Relaxed structures: R-3m MgCN2(01-12) on Fm-3m KCl(100)

6 cells of MgCN2(01-12) on 5 of KCl(100), with [01-1-1] along [01-3]; the film is strained by +1.4% and −2.6% in the plane and +1.5% along its normal. The learned potential PET-MAD placed the film on the substrate, for up to three pairs of terminations. DFT then relaxed up to 6 Å on each side of the interface, with the rest of the substrate held and the rest of the film rigid, and the same atoms of each slab alone.

The interface (42 C, 30 Cl, 30 K, 42 Mg and 84 N atoms), relaxed in r2SCAN+rVV10:
228
Lattice="4.4126 8.8252 0 -8.8252 4.4126 0 0 0 50.4" pbc="T T F"
Cl -0.002 0.002 7.622
K -2.207 2.208 7.648
Cl -4.415 4.414 7.622
Cl -0.002 4.414 7.622
K -6.62 6.621 7.648
K -2.207 6.621 7.648
K 2.205 6.621 7.648
Cl -4.415 8.827 7.622
Cl -0.002 8.827 7.622
K -2.207 11.033 7.648
Cl -2.204 2.209 10.741
K -8.818 4.418 10.74
K -4.405 4.418 10.74
K 0.007 4.418 10.74
Cl -6.617 6.622 10.741
Cl -2.204 6.622 10.741
Cl 2.209 6.622 10.741
K -4.405 8.83 10.74
K 0.007 8.83 10.74
Cl -2.204 11.035 10.741
Cl 0 0 13.865
K -2.206 2.206 13.865
Cl -4.413 4.413 13.865
Cl 0 4.413 13.865
K -6.619 6.619 13.865
K -2.206 6.619 13.865
K 2.206 6.619 13.865
Cl -4.413 8.825 13.865
Cl 0 8.825 13.865
K -2.206 11.031 13.865
K 0 0 16.985
Cl -2.206 2.206 16.985
K -4.413 4.413 16.985
K 0 4.413 16.985
Cl -6.619 6.619 16.985
Cl -2.206 6.619 16.985
Cl 2.206 6.619 16.985
K -4.413 8.825 16.985
K 0 8.825 16.985
Cl -2.206 11.031 16.985
K -2.24 2.168 20.048
Cl -8.77 4.449 20.076
Cl -4.426 4.414 20.095
Cl -0.02 4.413 20.09
K 2.218 6.648 20.069
K -6.575 6.678 20.09
K -2.227 6.585 20.178
Cl -0.086 8.804 20.168
Cl -4.344 8.857 20.153
K -2.202 11.063 20.167
Cl -2.367 2.12 23.029
Cl 2.251 6.731 23.039
Cl -6.451 6.775 23.148
K 0.031 0.211 23.17
K 0.025 4.329 23.164
K -4.46 4.379 23.224
K -4.381 9.006 23.347
K -0.058 8.661 23.377
Cl -2.187 6.358 23.603
Cl -2.337 11.236 23.719
N -7.823 5.32 25.939
N 0.291 6.886 25.946
N -4.779 3.872 25.993
N -2.764 8.39 26.002
N -5.601 9.72 25.993
N -1.857 2.406 26.197
Mg -1.793 6.481 26.34
C -4.33 4.907 26.442
C -7.333 6.336 26.398
C 0.814 7.868 26.427
C -5.095 10.746 26.409
Mg -2.448 12.242 26.372
C -1.362 3.467 26.49
C -2.164 9.341 26.458
Mg -0.987 0.541 26.626
Mg -3.898 2.043 26.612
Mg 1.209 5.013 26.569
Mg -4.743 7.884 26.605
N -0.86 4.554 26.801
N -4.578 11.778 26.844
N -3.867 5.958 26.891
N -6.842 7.364 26.879
N 1.344 8.88 26.902
N -1.551 10.31 26.918
N -6.727 3.792 28.555
N 1.35 5.275 28.639
N -1.609 6.778 28.552
N -0.827 0.825 28.69
N -3.785 2.325 28.695
N -4.576 8.213 28.669
C -0.352 1.854 29.143
C -3.282 3.341 29.144
C -6.239 4.783 29.078
Mg -0.735 4.846 29.06
Mg -3.665 6.275 29.085
C 1.862 6.271 29.129
Mg -6.639 7.714 29.101
C -1.096 7.75 29.085
C -4.048 9.21 29.135
Mg 1.484 9.197 29.119
Mg -1.452 10.674 29.088
Mg -4.368 12.133 29.081
N 0.119 2.883 29.598
N -2.778 4.357 29.593
N -5.75 5.776 29.6
N 2.375 7.263 29.614
N -0.58 8.725 29.613
N -3.519 10.205 29.603
N -0.541 5.2 31.248
N -3.483 6.671 31.248
N -6.425 8.142 31.248
N 1.665 9.613 31.248
N -1.277 11.084 31.248
N -4.219 12.555 31.248
C -2.215 1.77 31.745
C -5.156 3.24 31.745
Mg 0.358 3.243 31.744
C -8.098 4.711 31.745
Mg -2.583 4.714 31.744
Mg -5.525 6.185 31.744
C -0.008 6.182 31.745
C -2.95 7.653 31.745
Mg 2.565 7.655 31.744
C -5.892 9.124 31.745
Mg -0.377 9.126 31.744
Mg -3.319 10.597 31.744
N -1.683 2.752 32.241
N -4.625 4.223 32.241
N -7.567 5.694 32.241
N 0.523 7.165 32.241
N -2.419 8.636 32.241
N -5.36 10.107 32.241
N 0.477 3.56 33.896
N -2.465 5.031 33.896
N -5.406 6.502 33.896
N 2.683 7.973 33.896
N -0.258 9.444 33.896
N -3.2 10.915 33.896
Mg -1.565 3.074 34.392
Mg -4.507 4.545 34.392
C 1.01 4.542 34.393
Mg -7.448 6.015 34.392
C -1.932 6.013 34.393
C -4.873 7.484 34.393
Mg 0.641 7.486 34.392
Mg -2.3 8.957 34.392
C 3.216 8.954 34.393
Mg -5.242 10.428 34.392
C 0.275 10.425 34.393
C -2.667 11.896 34.393
N -0.665 1.112 34.889
N -3.606 2.583 34.889
N -6.548 4.054 34.889
N 1.542 5.525 34.889
N -1.4 6.996 34.889
N -4.342 8.466 34.889
N -1.446 3.391 36.544
N -4.388 4.862 36.544
N -7.33 6.333 36.544
N 0.76 7.804 36.544
N -2.182 9.275 36.544
N -5.123 10.745 36.544
Mg -0.546 1.434 37.04
Mg -3.488 2.905 37.04
Mg -6.43 4.375 37.04
C -0.913 4.373 37.041
C -3.855 5.843 37.041
Mg 1.66 5.846 37.04
C -6.796 7.314 37.041
Mg -1.282 7.317 37.04
Mg -4.223 8.788 37.04
C 1.293 8.785 37.041
C -1.648 10.256 37.041
C -4.59 11.727 37.041
N -0.382 5.356 37.536
N -3.323 6.826 37.536
N -6.265 8.297 37.536
N 1.825 9.768 37.536
N -1.117 11.239 37.536
N -4.059 12.71 37.536
N -0.331 1.832 39.167
N -3.273 3.303 39.167
N -6.215 4.774 39.167
N 1.875 6.245 39.167
N -1.067 7.716 39.167
N -4.008 9.187 39.167
Mg -2.398 1.366 39.7
Mg -5.34 2.837 39.7
C 0.172 2.831 39.652
Mg -8.282 4.308 39.7
C -2.77 4.301 39.652
C -5.712 5.772 39.652
Mg -0.192 5.779 39.7
Mg -3.134 7.25 39.7
C 2.378 7.243 39.652
Mg -6.075 8.72 39.7
C -0.564 8.714 39.652
C -3.505 10.185 39.652
N 0.673 3.828 40.139
N -2.269 5.299 40.139
N -5.211 6.77 40.139
N 2.879 8.241 40.139
N -0.063 9.711 40.139
N -3.004 11.182 40.139
N -2.234 1.692 41.905
N -5.176 3.163 41.905
N -8.118 4.634 41.905
N -0.028 6.105 41.905
N -2.97 7.576 41.905
N -5.912 9.047 41.905
Mg 0.821 4.123 42.243
Mg -2.121 5.594 42.243
Mg -5.063 7.065 42.243
Mg 3.027 8.536 42.243
Mg 0.085 10.007 42.243
Mg -2.856 11.478 42.243
C -1.717 2.724 42.352
C -4.658 4.194 42.352
C -7.6 5.665 42.352
C 0.49 7.136 42.352
C -2.452 8.607 42.352
C -5.394 10.078 42.352
N -1.21 3.739 42.769
N -4.152 5.21 42.769
N -7.093 6.681 42.769
N 0.996 8.152 42.769
N -1.945 9.623 42.769
N -4.887 11.094 42.769

The strained slab of R-3m MgCN2(01-12) alone (42 C, 42 Mg and 84 N atoms), relaxed in r2SCAN+rVV10:
168
Lattice="4.4126 8.8252 0 -8.8252 4.4126 0 0 0 30.24" pbc="T T F"
N -1.919 2.421 6.726
N -4.861 3.892 6.726
N -7.803 5.363 6.726
N 0.287 6.834 6.726
N -2.655 8.305 6.726
N -5.596 9.775 6.726
C -1.41 3.437 7.153
C -4.352 4.907 7.153
C -7.294 6.378 7.153
C 0.796 7.849 7.153
C -2.146 9.32 7.153
C -5.088 10.791 7.153
Mg -1.004 0.572 7.276
Mg -3.946 2.043 7.276
Mg -6.888 3.514 7.276
Mg 1.202 4.985 7.276
Mg -1.74 6.455 7.276
Mg -4.682 7.926 7.276
N -0.893 4.469 7.599
N -3.835 5.94 7.599
N -6.777 7.411 7.599
N 1.313 8.882 7.599
N -1.629 10.353 7.599
N -4.57 11.824 7.599
N -0.859 0.865 9.368
N -3.801 2.336 9.368
N -6.742 3.807 9.368
N 1.347 5.278 9.368
N -1.595 6.749 9.368
N -4.536 8.22 9.368
Mg -0.727 4.801 9.815
Mg -3.669 6.272 9.815
Mg -6.61 7.743 9.815
Mg 1.479 9.213 9.815
Mg -1.462 10.684 9.815
Mg -4.404 12.155 9.815
C -0.355 1.866 9.853
C -3.297 3.337 9.853
C -6.239 4.808 9.853
C 1.851 6.278 9.853
C -1.09 7.749 9.853
C -4.032 9.22 9.853
N 0.149 2.866 10.337
N -2.792 4.337 10.337
N -5.734 5.808 10.337
N 2.356 7.279 10.337
N -0.586 8.75 10.337
N -3.528 10.221 10.337
N -0.539 5.216 11.977
N -3.481 6.687 11.977
N -6.422 8.158 11.977
N 1.667 9.629 11.977
N -1.274 11.1 11.977
N -4.216 12.57 11.977
C -2.212 1.785 12.474
C -5.154 3.256 12.474
Mg 0.361 3.259 12.473
C -8.095 4.727 12.474
Mg -2.581 4.729 12.473
Mg -5.522 6.2 12.473
C -0.006 6.198 12.474
C -2.947 7.669 12.474
Mg 2.567 7.671 12.473
C -5.889 9.139 12.474
Mg -0.374 9.142 12.473
Mg -3.316 10.613 12.473
N -1.681 2.768 12.97
N -4.622 4.239 12.97
N -7.564 5.71 12.97
N 0.526 7.181 12.97
N -2.416 8.651 12.97
N -5.358 10.122 12.97
N 0.48 3.576 14.625
N -2.462 5.047 14.625
N -5.404 6.518 14.625
N 2.686 7.989 14.625
N -0.256 9.459 14.625
N -3.197 10.93 14.625
Mg -1.562 3.089 15.121
Mg -4.504 4.56 15.121
C 1.013 4.558 15.122
Mg -7.446 6.031 15.121
C -1.929 6.028 15.122
C -4.871 7.499 15.122
Mg 0.644 7.502 15.121
Mg -2.298 8.973 15.121
C 3.219 8.97 15.122
Mg -5.239 10.444 15.121
C 0.277 10.441 15.122
C -2.664 11.912 15.122
N -0.662 1.128 15.618
N -3.604 2.599 15.618
N -6.545 4.069 15.618
N 1.544 5.54 15.618
N -1.397 7.011 15.618
N -4.339 8.482 15.618
N -1.444 3.407 17.273
N -4.385 4.878 17.273
N -7.327 6.348 17.273
N 0.763 7.819 17.273
N -2.179 9.29 17.273
N -5.121 10.761 17.273
Mg -0.544 1.449 17.769
Mg -3.485 2.92 17.769
Mg -6.427 4.391 17.769
C -0.91 4.388 17.77
C -3.852 5.859 17.77
Mg 1.663 5.862 17.769
C -6.794 7.33 17.77
Mg -1.279 7.333 17.769
Mg -4.221 8.803 17.769
C 1.296 8.801 17.77
C -1.646 10.272 17.77
C -4.588 11.743 17.77
N -0.379 5.371 18.265
N -3.321 6.842 18.265
N -6.262 8.313 18.265
N 1.827 9.784 18.265
N -1.114 11.255 18.265
N -4.056 12.725 18.265
N -0.329 1.848 19.896
N -3.27 3.319 19.896
N -6.212 4.79 19.896
N 1.877 6.261 19.896
N -1.064 7.731 19.896
N -4.006 9.202 19.896
Mg -2.396 1.382 20.429
C 0.174 2.846 20.381
Mg -5.337 2.853 20.429
Mg -8.279 4.324 20.429
C -2.767 4.317 20.381
C -5.709 5.788 20.381
Mg -0.189 5.794 20.429
Mg -3.131 7.265 20.429
C 2.381 7.259 20.381
Mg -6.073 8.736 20.429
C -0.561 8.73 20.381
C -3.503 10.201 20.381
N 0.675 3.844 20.868
N -2.266 5.314 20.868
N -5.208 6.785 20.868
N 2.882 8.256 20.868
N -0.06 9.727 20.868
N -3.002 11.198 20.868
N -2.232 1.708 22.634
N -5.173 3.179 22.634
N -8.115 4.65 22.634
N -0.025 6.121 22.634
N -2.967 7.591 22.634
N -5.909 9.062 22.634
Mg 0.823 4.139 22.972
Mg -2.118 5.61 22.972
Mg -5.06 7.081 22.972
Mg 3.03 8.552 22.972
Mg 0.088 10.022 22.972
Mg -2.854 11.493 22.972
C -1.714 2.739 23.081
C -4.656 4.21 23.081
C -7.597 5.681 23.081
C 0.492 7.152 23.081
C -2.449 8.623 23.081
C -5.391 10.094 23.081
N -1.207 3.755 23.498
N -4.149 5.226 23.498
N -7.091 6.697 23.498
N 0.999 8.168 23.498
N -1.943 9.639 23.498
N -4.885 11.109 23.498
